Relaxed structures from a DFT study of an ordered alloy with Sn on 1 of 16 Si sites in Si (Fd-3m); neutral Si15Sn cell of symmetry F-43m, in shear on (111) along [11-2]

They can include metastable forms, forms that only their symmetry keeps from distorting, and reference structures, such as a clean host or a free molecule. Many lattices were held, and may come from another functional.

The crystal with its guest (Si15Sn), relaxed in RPBE with its shear strain held at 35% and its other strains free:
{"group": "Cm", "cell": {"a": 12.678, "b": 8.132, "c": 8.879, "beta": 134.29}, "sites": [["Si", "2a", 0.0001, 0, 0.5067], ["Si", "2a", 0.0001, 0.5, 0.4965], ["Si", "2a", 0.0001, 0.5, 0.0116], ["Si", "2a", 0.2271, 0.5, 0.8536], ["Si", "2a", 0.2473, 0, 0.8641], ["Si", "2a", 0.2526, 0.5, 0.3695], ["Si", "2a", 0.2726, 0, 0.3991], ["Si", "4b", 0.2492, 0.2485, 0.007], ["Si", "4b", 0.251, 0.2515, 0.5087], ["Si", "4b", 0.4998, 0.2356, 0.861], ["Si", "4b", 0.4999, 0.2542, 0.3626], ["Sn", "2a", 0.0003, 0, 0.0206]]}

The crystal with its guest (Si15Sn), relaxed in RPBE with its shear strain held at 31.5% and its other strains free:
{"group": "Cm", "cell": {"a": 12.768, "b": 8.115, "c": 8.962, "beta": 134.47}, "sites": [["Si", "2a", 0.0053, 0.5, 0.5053], ["Si", "2a", 0.0093, 0.5, 0.0094], ["Si", "2a", 0.1181, 0.5, 0.8656], ["Si", "2a", 0.1186, 0.5, 0.371], ["Si", "2a", 0.127, 0, 0.3979], ["Si", "2a", 0.1274, 0, 0.8563], ["Si", "2a", 0.4975, 0.5, 0.4976], ["Si", "4b", 0.2561, 0.2513, 0.0054], ["Si", "4b", 0.2562, 0.2511, 0.5071], ["Si", "4b", 0.3628, 0.236, 0.8626], ["Si", "4b", 0.3651, 0.2465, 0.365], ["Sn", "2a", 0.0164, 0, 0.0166]]}
